Relaxed structures from a DFT study of the reaction C3H10NSi* + H2 → C3H11NSi + H* at a full inhibitor layer of hexamethyldisilazane (bound by SiMe3(NHSiMe3) → SiC3H10N* + SiC3H9*; 1.3 per nm²) on bare Mo(110)

They can include metastable forms and reference structures, such as a clean host or a free molecule. Learned potentials proposed many of the starting structures, and made any amorphous part.

A slab (C12H40Mo88N2Si4), relaxed in r2SCAN+rVV10 with the first 44 atoms held:
146
Lattice="12.9631 0 0 -6.1003 11.8623 0 0 0 27.5" pbc="T T F"
Mo 6.482 0 6
Mo 9.15 0.539 6
Mo 11.819 1.078 6
Mo 1.525 1.618 6
Mo 4.194 2.157 6
Mo 6.863 2.696 6
Mo 9.532 3.235 6
Mo -0.762 3.774 6
Mo 1.906 4.314 6
Mo 4.575 4.853 6
Mo 7.244 5.392 6
Mo -3.05 5.931 6
Mo -0.381 6.47 6
Mo 2.288 7.01 6
Mo 4.957 7.549 6
Mo 7.625 8.088 6
Mo -2.669 8.627 6
Mo 0 9.166 6
Mo 2.669 9.706 6
Mo 5.338 10.245 6
Mo -4.957 10.784 6
Mo -2.288 11.323 6
Mo 0 0 8.223
Mo 2.669 0.539 8.223
Mo 5.338 1.078 8.223
Mo 8.007 1.618 8.223
Mo 10.676 2.157 8.223
Mo 0.381 2.696 8.223
Mo 3.05 3.235 8.223
Mo 5.719 3.774 8.223
Mo 8.388 4.314 8.223
Mo -1.906 4.853 8.223
Mo 0.763 5.392 8.223
Mo 3.431 5.931 8.223
Mo 6.1 6.47 8.223
Mo 8.769 7.01 8.223
Mo -1.525 7.549 8.223
Mo 1.144 8.088 8.223
Mo 3.813 8.627 8.223
Mo 6.482 9.166 8.223
Mo -3.813 9.706 8.223
Mo -1.144 10.245 8.223
Mo 1.525 10.784 8.223
Mo 4.194 11.323 8.223
Mo 9.153 0.549 10.442
Mo 9.537 3.244 10.448
Mo 4.576 4.872 10.441
Mo -0.381 6.486 10.44
Mo 11.808 1.081 10.468
Mo 1.524 1.613 10.465
Mo 4.193 2.15 10.463
Mo 6.884 2.701 10.45
Mo -0.747 3.792 10.467
Mo 1.897 4.312 10.469
Mo 7.243 5.383 10.466
Mo 9.903 5.926 10.463
Mo 2.274 7.011 10.455
Mo 4.948 7.543 10.457
Mo 7.618 8.08 10.464
Mo -2.658 8.637 10.457
Mo -0.001 9.169 10.45
Mo 2.678 9.712 10.466
Mo 5.322 10.236 10.472
Mo -4.952 10.798 10.454
Mo -2.29 11.319 10.472
Mo 0.373 11.855 10.46
Mo 3.146 3.27 12.53
Mo -1.903 4.863 12.542
Mo 6.538 9.178 12.543
Mo 1.505 10.801 12.548
Mo 0.01 0.028 12.619
Mo 5.373 1.096 12.556
Mo 8.011 1.597 12.566
Mo 10.689 2.139 12.601
Mo 5.734 3.783 12.62
Mo 3.462 5.946 12.589
Mo 8.794 7.025 12.559
Mo -1.526 7.536 12.569
Mo 1.153 8.071 12.583
Mo -3.826 9.711 12.616
Mo 2.688 0.536 12.736
Mo 0.356 2.742 12.675
Mo 8.4 4.286 12.715
Mo 0.817 5.39 12.681
Mo 6.095 6.454 12.707
Mo 3.766 8.613 12.651
Mo -1.143 10.215 12.713
Mo 4.217 11.291 12.682
H 11.387 0.599 13.739
H 1.018 1.181 13.705
N 0.863 4.029 14.387
N 4.283 9.829 14.358
H 9.339 4.363 14.63
H 6.137 7.425 14.625
H 5.272 9.843 14.642
H -0.198 10.17 14.637
H 3.03 1.514 14.692
H 1.853 3.972 14.656
Si 6.677 4.786 14.836
Si -2.835 10.712 14.844
H -1.747 5.817 15.302
H 1.673 11.636 15.289
C 3.005 0.664 15.42
C 8.495 4.476 15.365
C 6.271 6.592 15.363
H 1.403 8.456 15.398
C -1.045 10.268 15.368
H 10.983 2.634 15.477
H 2.054 0.747 15.95
H 8.532 3.551 15.945
Si -0.014 4.109 15.922
H 5.337 6.581 15.93
H -3.731 8.649 15.942
H -1.065 9.305 15.882
Si 3.39 9.896 15.885
H 9.214 0.487 16.001
H 5.94 2.701 16.004
H 4.633 3.894 15.989
H 8.823 5.313 15.986
H -0.321 6.557 16.017
H 7.085 6.952 15.998
H 2.757 7.491 15.98
H -4.945 9.937 15.959
H 3.831 0.913 16.093
H -0.611 1.697 16.068
C 5.71 3.764 16.113
C -0.99 5.695 16.086
C 2.234 8.441 16.114
C -3.882 9.722 16.081
H -0.69 11.044 16.052
C 2.435 11.494 16.065
C -1.146 2.643 16.187
H 1.93 11.52 17.037
H 5.988 4.081 17.125
H 1.992 4.951 17.115
H -1.502 5.724 17.053
H 1.801 8.462 17.12
H -3.583 9.988 17.102
H 5.387 10.697 17.115
H 11.394 2.678 17.196
H 1.93 3.185 17.173
C 1.323 4.093 17.234
H 5.304 8.932 17.152
C 4.707 9.846 17.214
H 0.899 4.141 18.24
H 4.269 9.889 18.214

A slab (C12H38Mo88N2Si4), relaxed in r2SCAN+rVV10 with the first 44 atoms held:
144
Lattice="12.9631 0 0 -6.1003 11.8623 0 0 0 27.5" pbc="T T F"
Mo 6.482 0 6
Mo 9.15 0.539 6
Mo 11.819 1.078 6
Mo 1.525 1.618 6
Mo 4.194 2.157 6
Mo 6.863 2.696 6
Mo 9.532 3.235 6
Mo -0.762 3.774 6
Mo 1.906 4.314 6
Mo 4.575 4.853 6
Mo 7.244 5.392 6
Mo -3.05 5.931 6
Mo -0.381 6.47 6
Mo 2.288 7.01 6
Mo 4.957 7.549 6
Mo 7.625 8.088 6
Mo -2.669 8.627 6
Mo 0 9.166 6
Mo 2.669 9.706 6
Mo 5.338 10.245 6
Mo -4.957 10.784 6
Mo -2.288 11.323 6
Mo 0 0 8.223
Mo 2.669 0.539 8.223
Mo 5.338 1.078 8.223
Mo 8.007 1.618 8.223
Mo 10.676 2.157 8.223
Mo 0.381 2.696 8.223
Mo 3.05 3.235 8.223
Mo 5.719 3.774 8.223
Mo 8.388 4.314 8.223
Mo -1.906 4.853 8.223
Mo 0.763 5.392 8.223
Mo 3.431 5.931 8.223
Mo 6.1 6.47 8.223
Mo 8.769 7.01 8.223
Mo -1.525 7.549 8.223
Mo 1.144 8.088 8.223
Mo 3.813 8.627 8.223
Mo 6.482 9.166 8.223
Mo -3.813 9.706 8.223
Mo -1.144 10.245 8.223
Mo 1.525 10.784 8.223
Mo 4.194 11.323 8.223
Mo 9.154 0.553 10.443
Mo 4.574 4.87 10.449
Mo -0.378 6.485 10.442
Mo -4.956 10.802 10.448
Mo 11.806 1.082 10.458
Mo 1.52 1.613 10.457
Mo 4.189 2.146 10.464
Mo 6.876 2.703 10.455
Mo 9.532 3.235 10.454
Mo -0.748 3.783 10.475
Mo 1.899 4.31 10.471
Mo 7.241 5.383 10.467
Mo 9.906 5.923 10.465
Mo 2.276 7.012 10.458
Mo 4.952 7.543 10.458
Mo 7.621 8.078 10.463
Mo -2.656 8.633 10.454
Mo 0.001 9.166 10.455
Mo 2.683 9.714 10.475
Mo 5.331 10.241 10.472
Mo -2.291 11.313 10.468
Mo 0.375 11.855 10.466
Mo 3.114 3.248 12.536
Mo -1.921 4.872 12.543
Mo 6.546 9.18 12.535
Mo 1.509 10.804 12.543
Mo 0.02 0.018 12.585
Mo 5.367 1.097 12.557
Mo 8.015 1.611 12.573
Mo 10.677 2.133 12.592
Mo 0.335 2.692 12.648
Mo 5.719 3.775 12.615
Mo 3.453 5.949 12.583
Mo 8.798 7.029 12.556
Mo -1.518 7.542 12.574
Mo 1.145 8.064 12.593
Mo 3.767 8.622 12.65
Mo -3.814 9.707 12.616
Mo 2.658 0.538 12.703
Mo 8.388 4.291 12.721
Mo 0.808 5.378 12.672
Mo 6.091 6.469 12.701
Mo -1.143 10.223 12.718
Mo 4.241 11.309 12.674
N 0.834 3.965 14.362
N 4.261 9.898 14.364
H 2.659 1.498 14.621
H 1.822 3.944 14.644
H 9.318 4.381 14.648
H 6.099 7.427 14.629
H 5.248 9.876 14.648
H -0.214 10.308 14.649
Si 6.657 4.794 14.831
Si -2.873 10.726 14.831
H -1.762 5.77 15.27
H 1.669 11.714 15.268
C 2.819 0.668 15.359
H 10.908 2.582 15.378
C 8.47 4.489 15.377
C 6.239 6.594 15.365
H 1.362 8.525 15.369
C -1.062 10.417 15.378
H 1.894 0.649 15.942
Si -0.068 4.017 15.883
H 5.305 6.574 15.931
H 2.71 7.547 15.948
Si 3.354 9.952 15.883
H 9.19 0.541 16.039
H 3.64 1.041 15.978
H -0.702 1.609 15.955
H 5.902 2.691 15.958
H 8.506 3.566 15.96
H 4.6 3.889 15.956
H 8.79 5.33 15.998
H -0.343 6.467 16.037
H 7.051 6.96 16.001
H -3.641 8.628 15.958
H -1.029 9.491 15.957
H -4.933 9.837 15.959
H -0.741 11.255 16.003
C -1.225 2.56 16.094
C 5.675 3.753 16.084
C -1.025 5.613 16.068
C 2.19 8.499 16.087
C -3.858 9.691 16.085
C 2.403 11.552 16.067
H -1.56 5.624 17.023
H 1.865 11.566 17.021
H 11.303 2.573 17.1
H 5.949 4.051 17.102
H 1.923 4.806 17.133
H 1.752 8.513 17.091
H 5.259 8.97 17.147
H -3.58 9.987 17.103
H 1.838 3.04 17.153
C 1.241 3.954 17.221
C 4.657 9.879 17.226
H 5.333 10.736 17.155
H 0.798 3.988 18.219
H 4.207 9.895 18.222

A slab (C9H29Mo88NSi3), relaxed in r2SCAN+rVV10 with the first 44 atoms held:
130
Lattice="12.9631 0 0 -6.1003 11.8623 0 0 0 27.5" pbc="T T F"
Mo 6.482 0 6
Mo 9.15 0.539 6
Mo 11.819 1.078 6
Mo 1.525 1.618 6
Mo 4.194 2.157 6
Mo 6.863 2.696 6
Mo 9.532 3.235 6
Mo -0.762 3.774 6
Mo 1.906 4.314 6
Mo 4.575 4.853 6
Mo 7.244 5.392 6
Mo -3.05 5.931 6
Mo -0.381 6.47 6
Mo 2.288 7.01 6
Mo 4.957 7.549 6
Mo 7.625 8.088 6
Mo -2.669 8.627 6
Mo 0 9.166 6
Mo 2.669 9.706 6
Mo 5.338 10.245 6
Mo -4.957 10.784 6
Mo -2.288 11.323 6
Mo 0 0 8.223
Mo 2.669 0.539 8.223
Mo 5.338 1.078 8.223
Mo 8.007 1.618 8.223
Mo 10.676 2.157 8.223
Mo 0.381 2.696 8.223
Mo 3.05 3.235 8.223
Mo 5.719 3.774 8.223
Mo 8.388 4.314 8.223
Mo -1.906 4.853 8.223
Mo 0.763 5.392 8.223
Mo 3.431 5.931 8.223
Mo 6.1 6.47 8.223
Mo 8.769 7.01 8.223
Mo -1.525 7.549 8.223
Mo 1.144 8.088 8.223
Mo 3.813 8.627 8.223
Mo 6.482 9.166 8.223
Mo -3.813 9.706 8.223
Mo -1.144 10.245 8.223
Mo 1.525 10.784 8.223
Mo 4.194 11.323 8.223
Mo 6.878 2.699 10.45
Mo 4.578 4.87 10.444
Mo -0.38 6.489 10.444
Mo 9.15 0.533 10.455
Mo 11.818 1.086 10.463
Mo 1.521 1.611 10.463
Mo 4.187 2.15 10.461
Mo 9.534 3.24 10.456
Mo -0.748 3.786 10.476
Mo 1.897 4.313 10.468
Mo 7.242 5.384 10.466
Mo 9.906 5.924 10.464
Mo 2.27 7.013 10.46
Mo 4.957 7.546 10.452
Mo 7.622 8.075 10.458
Mo -2.657 8.635 10.453
Mo -0.004 9.173 10.458
Mo 2.673 9.701 10.459
Mo 5.341 10.239 10.465
Mo -4.95 10.797 10.458
Mo -2.295 11.316 10.467
Mo 0.371 11.855 10.461
Mo 3.125 3.257 12.538
Mo -1.919 4.87 12.55
Mo 0.006 0.027 12.62
Mo 5.372 1.083 12.557
Mo 7.997 1.595 12.576
Mo 10.695 2.156 12.613
Mo 5.722 3.783 12.61
Mo 3.446 5.938 12.585
Mo 8.786 7.043 12.555
Mo -1.518 7.545 12.574
Mo 1.145 8.071 12.588
Mo 3.797 8.621 12.592
Mo 6.473 9.182 12.559
Mo -3.823 9.704 12.609
Mo 1.549 10.789 12.583
Mo 4.185 11.306 12.607
Mo 2.647 0.54 12.71
Mo 0.354 2.718 12.654
Mo 8.393 4.285 12.714
Mo 0.809 5.39 12.674
Mo 6.094 6.471 12.716
Mo -1.138 10.23 12.715
H 11.365 0.575 13.719
N 0.857 3.989 14.362
H 2.686 1.508 14.618
H 1.849 3.978 14.633
H 9.324 4.331 14.629
H 6.136 7.45 14.611
H -0.191 10.273 14.624
Si 6.669 4.8 14.826
Si -2.859 10.736 14.82
H -1.757 5.762 15.292
C 6.28 6.609 15.344
C -1.04 10.418 15.349
C 2.834 0.674 15.355
C 8.481 4.471 15.36
H 10.965 2.592 15.462
H 1.907 0.658 15.932
H 4.602 3.928 15.95
Si -0.018 4.057 15.902
H 5.356 6.614 15.925
H -3.606 8.631 15.942
H -4.912 9.828 15.946
H -0.701 11.266 15.949
H 3.653 1.043 15.979
H -0.626 1.644 16.028
H 5.888 2.711 15.958
H 8.503 3.553 15.953
H 8.821 5.312 15.969
H -0.334 6.508 16.002
H 7.106 6.967 15.963
H -1.016 9.507 15.951
C 5.675 3.776 16.079
C -0.996 5.641 16.073
C -3.836 9.691 16.069
C -1.151 2.594 16.158
H -1.506 5.664 17.042
H 1.923 3.123 17.147
H 5.951 4.075 17.097
H 1.995 4.889 17.088
H -3.558 9.988 17.087
H 11.399 2.62 17.171
C 1.322 4.035 17.209
H 0.901 4.085 18.216

A slab (C9H29Mo88NSi3), relaxed in r2SCAN+rVV10 with the first 44 atoms held:
130
Lattice="12.9631 0 0 -6.1003 11.8623 0 0 0 27.5" pbc="T T F"
Mo 6.482 0 6
Mo 9.15 0.539 6
Mo 11.819 1.078 6
Mo 1.525 1.618 6
Mo 4.194 2.157 6
Mo 6.863 2.696 6
Mo 9.532 3.235 6
Mo -0.762 3.774 6
Mo 1.906 4.314 6
Mo 4.575 4.853 6
Mo 7.244 5.392 6
Mo -3.05 5.931 6
Mo -0.381 6.47 6
Mo 2.288 7.01 6
Mo 4.956 7.549 6
Mo 7.625 8.088 6
Mo -2.669 8.627 6
Mo 0 9.166 6
Mo 2.669 9.706 6
Mo 5.338 10.245 6
Mo -4.956 10.784 6
Mo -2.288 11.323 6
Mo 0 0 8.223
Mo 2.669 0.539 8.223
Mo 5.338 1.078 8.223
Mo 8.007 1.618 8.223
Mo 10.676 2.157 8.223
Mo 0.381 2.696 8.223
Mo 3.05 3.235 8.223
Mo 5.719 3.774 8.223
Mo 8.388 4.314 8.223
Mo -1.906 4.853 8.223
Mo 0.763 5.392 8.223
Mo 3.431 5.931 8.223
Mo 6.1 6.47 8.223
Mo 8.769 7.01 8.223
Mo -1.525 7.549 8.223
Mo 1.144 8.088 8.223
Mo 3.813 8.627 8.223
Mo 6.482 9.166 8.223
Mo -3.813 9.706 8.223
Mo -1.144 10.245 8.223
Mo 1.525 10.784 8.223
Mo 4.194 11.323 8.223
Mo 4.58 4.868 10.448
Mo -0.381 6.492 10.439
Mo 9.149 0.535 10.457
Mo 11.817 1.085 10.461
Mo 1.52 1.613 10.461
Mo 4.188 2.148 10.461
Mo 6.87 2.7 10.45
Mo 9.534 3.235 10.461
Mo -0.748 3.784 10.47
Mo 1.9 4.312 10.469
Mo 7.243 5.383 10.464
Mo 9.909 5.925 10.46
Mo 2.27 7.012 10.462
Mo 4.958 7.547 10.451
Mo 7.622 8.076 10.458
Mo -2.66 8.636 10.45
Mo -0.003 9.172 10.454
Mo 2.675 9.698 10.464
Mo 5.34 10.235 10.457
Mo -4.961 10.798 10.459
Mo -2.295 11.315 10.467
Mo 0.369 11.856 10.462
Mo 3.117 3.255 12.537
Mo 0.003 0.012 12.59
Mo 5.377 1.078 12.562
Mo 7.997 1.584 12.606
Mo 10.701 2.167 12.602
Mo 5.721 3.773 12.607
Mo -1.919 4.873 12.552
Mo 3.452 5.947 12.583
Mo 8.794 7.047 12.557
Mo -1.515 7.54 12.575
Mo 1.142 8.054 12.594
Mo 3.789 8.627 12.594
Mo 6.473 9.194 12.561
Mo -3.817 9.695 12.614
Mo 1.526 10.759 12.574
Mo 4.18 11.318 12.615
Mo 2.656 0.531 12.698
Mo 0.338 2.69 12.658
Mo 8.39 4.302 12.705
Mo 0.802 5.375 12.667
Mo 6.093 6.484 12.71
Mo -1.141 10.218 12.719
H 9.598 1.025 13.712
N 0.897 3.958 14.345
H 2.654 1.487 14.621
H 1.893 3.95 14.608
H 9.329 4.334 14.626
H 6.071 7.445 14.608
H -0.183 10.252 14.622
Si 6.679 4.809 14.816
Si -2.847 10.727 14.823
H -1.719 5.715 15.333
C 6.284 6.615 15.337
C -1.025 10.42 15.349
C 2.837 0.663 15.36
C 8.489 4.481 15.357
H 11.01 2.576 15.496
H 5.9 2.711 15.936
H 4.606 3.919 15.921
Si 0.044 4.021 15.9
H 7.127 7.003 15.914
H -3.584 8.616 15.942
H -4.895 9.807 15.949
H -0.679 11.278 15.93
H 1.922 0.634 15.956
H 3.663 1.047 15.964
H -0.57 1.608 15.994
H 8.506 3.566 15.954
H 8.831 5.324 15.963
H -0.28 6.474 15.997
H 5.387 6.599 15.96
H -1.002 9.52 15.969
C 5.679 3.774 16.057
C -0.934 5.603 16.09
C -3.818 9.675 16.072
C -1.085 2.557 16.163
H 2.006 3.089 17.114
H 5.947 4.074 17.077
H 2.076 4.854 17.053
H -1.415 5.628 17.074
H -3.541 9.971 17.09
H 11.5 2.562 17.191
C 1.405 4 17.184
H 0.999 4.052 18.197

A slab (C12H38Mo88N2Si4), relaxed in r2SCAN+rVV10 with the first 44 atoms held:
144
Lattice="12.9631 0 0 -6.1003 11.8623 0 0 0 27.5" pbc="T T F"
Mo 6.482 0 6
Mo 9.15 0.539 6
Mo 11.819 1.078 6
Mo 1.525 1.618 6
Mo 4.194 2.157 6
Mo 6.863 2.696 6
Mo 9.532 3.235 6
Mo -0.762 3.774 6
Mo 1.906 4.314 6
Mo 4.575 4.853 6
Mo 7.244 5.392 6
Mo -3.05 5.931 6
Mo -0.381 6.47 6
Mo 2.288 7.01 6
Mo 4.957 7.549 6
Mo 7.625 8.088 6
Mo -2.669 8.627 6
Mo 0 9.166 6
Mo 2.669 9.706 6
Mo 5.338 10.245 6
Mo -4.957 10.784 6
Mo -2.288 11.323 6
Mo 0 0 8.223
Mo 2.669 0.539 8.223
Mo 5.338 1.078 8.223
Mo 8.007 1.618 8.223
Mo 10.676 2.157 8.223
Mo 0.381 2.696 8.223
Mo 3.05 3.235 8.223
Mo 5.719 3.774 8.223
Mo 8.388 4.314 8.223
Mo -1.906 4.853 8.223
Mo 0.763 5.392 8.223
Mo 3.431 5.931 8.223
Mo 6.1 6.47 8.223
Mo 8.769 7.01 8.223
Mo -1.525 7.549 8.223
Mo 1.144 8.088 8.223
Mo 3.813 8.627 8.223
Mo 6.482 9.166 8.223
Mo -3.813 9.706 8.223
Mo -1.144 10.245 8.223
Mo 1.525 10.784 8.223
Mo 4.194 11.323 8.223
Mo 9.152 0.554 10.442
Mo 4.575 4.871 10.448
Mo -0.379 6.485 10.442
Mo -4.957 10.802 10.448
Mo 11.807 1.082 10.458
Mo 1.52 1.614 10.458
Mo 4.189 2.147 10.464
Mo 6.876 2.701 10.453
Mo 9.532 3.235 10.454
Mo -0.748 3.784 10.475
Mo 1.899 4.311 10.472
Mo 7.24 5.382 10.466
Mo 9.906 5.923 10.464
Mo 2.276 7.013 10.458
Mo 4.952 7.545 10.459
Mo 7.621 8.078 10.464
Mo -2.656 8.633 10.454
Mo 0.001 9.166 10.454
Mo 2.683 9.715 10.475
Mo 5.33 10.242 10.472
Mo -2.291 11.313 10.467
Mo 0.374 11.854 10.464
Mo 3.115 3.249 12.537
Mo -1.921 4.872 12.544
Mo 6.545 9.18 12.538
Mo 1.51 10.803 12.544
Mo 0.022 0.021 12.584
Mo 5.367 1.097 12.558
Mo 8.014 1.609 12.574
Mo 10.678 2.133 12.59
Mo 5.721 3.774 12.616
Mo 3.454 5.951 12.584
Mo 8.798 7.028 12.558
Mo -1.518 7.54 12.574
Mo 1.147 8.064 12.59
Mo 3.767 8.621 12.65
Mo -3.812 9.705 12.617
Mo 2.661 0.538 12.702
Mo 0.335 2.691 12.651
Mo 8.389 4.289 12.72
Mo 0.809 5.38 12.672
Mo 6.094 6.469 12.701
Mo -1.143 10.222 12.721
Mo 4.239 11.31 12.673
N 0.849 3.966 14.358
N 4.283 9.893 14.357
H 2.666 1.497 14.624
H 1.839 3.944 14.635
H 9.324 4.367 14.637
H 6.114 7.426 14.626
H 5.273 9.876 14.635
H -0.21 10.306 14.638
Si 6.661 4.789 14.83
Si -2.874 10.725 14.831
H -1.75 5.765 15.293
H 1.687 11.687 15.311
C 2.814 0.665 15.362
H 10.93 2.593 15.413
C 8.479 4.494 15.368
C 6.239 6.589 15.363
H 1.392 8.52 15.397
C -1.057 10.421 15.369
H 1.883 0.646 15.934
Si -0.039 4.024 15.888
H 5.297 6.57 15.917
H 2.747 7.53 15.934
Si 3.394 9.937 15.887
H 9.221 0.525 16.047
H 3.628 1.034 15.992
H -0.673 1.615 15.96
H 5.933 2.691 15.984
H 8.517 3.58 15.966
H 4.615 3.872 15.965
H 8.803 5.345 15.974
H -0.322 6.474 16.031
H 7.042 6.951 16.012
H -3.614 8.628 15.977
H -1.02 9.5 15.956
H -4.922 9.82 15.969
H -0.734 11.264 15.986
C -1.191 2.566 16.114
C 5.693 3.751 16.095
C -0.999 5.617 16.078
C 2.234 8.482 16.098
C -3.846 9.689 16.095
C 2.44 11.532 16.093
H -1.518 5.631 17.043
H 11.356 2.574 17.128
H 1.882 3.057 17.142
H 5.962 4.068 17.109
H 1.964 4.822 17.113
H 1.817 8.481 17.111
H 5.309 8.946 17.132
H -3.571 9.998 17.11
H 5.399 10.711 17.125
H 1.927 11.543 17.06
C 1.285 3.97 17.212
C 4.715 9.861 17.212
H 0.852 4.008 18.214
H 4.28 9.888 18.214

A slab (C9H29Mo88NSi3), relaxed in r2SCAN+rVV10 with the first 44 atoms held:
130
Lattice="12.9631 0 0 -6.1003 11.8623 0 0 0 27.5" pbc="T T F"
Mo 6.482 0 6
Mo 9.15 0.539 6
Mo 11.819 1.078 6
Mo 1.525 1.618 6
Mo 4.194 2.157 6
Mo 6.863 2.696 6
Mo 9.532 3.235 6
Mo -0.762 3.774 6
Mo 1.906 4.314 6
Mo 4.575 4.853 6
Mo 7.244 5.392 6
Mo -3.05 5.931 6
Mo -0.381 6.47 6
Mo 2.288 7.01 6
Mo 4.957 7.549 6
Mo 7.625 8.088 6
Mo -2.669 8.627 6
Mo 0 9.166 6
Mo 2.669 9.706 6
Mo 5.338 10.245 6
Mo -4.957 10.784 6
Mo -2.288 11.323 6
Mo 0 0 8.223
Mo 2.669 0.539 8.223
Mo 5.338 1.078 8.223
Mo 8.007 1.618 8.223
Mo 10.676 2.157 8.223
Mo 0.381 2.696 8.223
Mo 3.05 3.235 8.223
Mo 5.719 3.774 8.223
Mo 8.388 4.314 8.223
Mo -1.906 4.853 8.223
Mo 0.763 5.392 8.223
Mo 3.431 5.931 8.223
Mo 6.1 6.47 8.223
Mo 8.769 7.01 8.223
Mo -1.525 7.549 8.223
Mo 1.144 8.088 8.223
Mo 3.813 8.627 8.223
Mo 6.482 9.166 8.223
Mo -3.813 9.706 8.223
Mo -1.144 10.245 8.223
Mo 1.525 10.784 8.223
Mo 4.194 11.323 8.223
Mo 9.153 0.538 10.449
Mo 4.574 4.865 10.443
Mo -0.382 6.486 10.443
Mo -2.655 8.633 10.449
Mo 11.815 1.083 10.457
Mo 1.52 1.608 10.463
Mo 4.185 2.148 10.462
Mo 6.871 2.703 10.454
Mo 9.529 3.232 10.454
Mo -0.748 3.781 10.473
Mo 1.898 4.31 10.471
Mo 7.24 5.385 10.464
Mo 9.904 5.92 10.464
Mo 2.267 7.012 10.467
Mo 4.961 7.552 10.457
Mo 7.625 8.076 10.456
Mo -0.006 9.172 10.457
Mo 2.679 9.706 10.466
Mo 5.345 10.244 10.454
Mo -4.956 10.796 10.459
Mo -2.292 11.314 10.469
Mo 0.373 11.856 10.463
Mo 3.105 3.252 12.542
Mo -1.936 4.861 12.543
Mo 12.955 0 12.596
Mo 5.375 1.086 12.561
Mo 8 1.613 12.585
Mo 10.672 2.152 12.597
Mo 5.707 3.783 12.606
Mo 3.428 5.933 12.603
Mo 8.795 7.047 12.554
Mo -1.51 7.537 12.577
Mo 1.143 8.045 12.609
Mo 3.809 8.647 12.603
Mo 6.489 9.194 12.57
Mo -3.81 9.698 12.614
Mo 1.558 10.799 12.575
Mo 4.197 11.326 12.596
Mo 2.658 0.528 12.706
Mo 0.332 2.678 12.654
Mo 8.377 4.289 12.725
Mo 0.775 5.351 12.674
Mo 6.101 6.491 12.7
Mo -1.122 10.22 12.714
H 2.752 7.483 13.732
N 0.821 3.953 14.365
H 2.676 1.488 14.623
H 1.81 3.945 14.646
H 9.307 4.369 14.635
H 6.052 7.456 14.602
H -0.167 10.282 14.615
Si 6.648 4.821 14.818
Si -2.837 10.722 14.823
H -1.767 5.767 15.299
C 6.226 6.621 15.336
C -1.014 10.419 15.344
C 2.839 0.657 15.359
H 10.884 2.591 15.385
C 8.462 4.522 15.362
H 1.914 0.628 15.939
H 5.902 2.714 15.945
H 4.587 3.9 15.916
Si -0.077 4.007 15.892
H 8.796 5.384 15.946
H 5.301 6.601 15.916
H -3.567 8.61 15.943
H -0.98 9.506 15.943
H -0.679 11.268 15.945
H 3.656 1.035 15.981
H -0.736 1.606 15.96
H 8.492 3.623 15.981
H -0.331 6.463 16.033
H 7.042 7.004 15.954
H -4.879 9.801 15.958
C -1.246 2.563 16.097
C 5.662 3.773 16.059
C -1.016 5.613 16.084
C -3.801 9.669 16.076
H -1.532 5.634 17.05
H 11.281 2.578 17.102
H 1.825 3.007 17.146
H 5.918 4.084 17.079
H 1.934 4.771 17.128
H -3.519 9.964 17.093
C 1.242 3.929 17.219
H 0.805 3.967 18.22
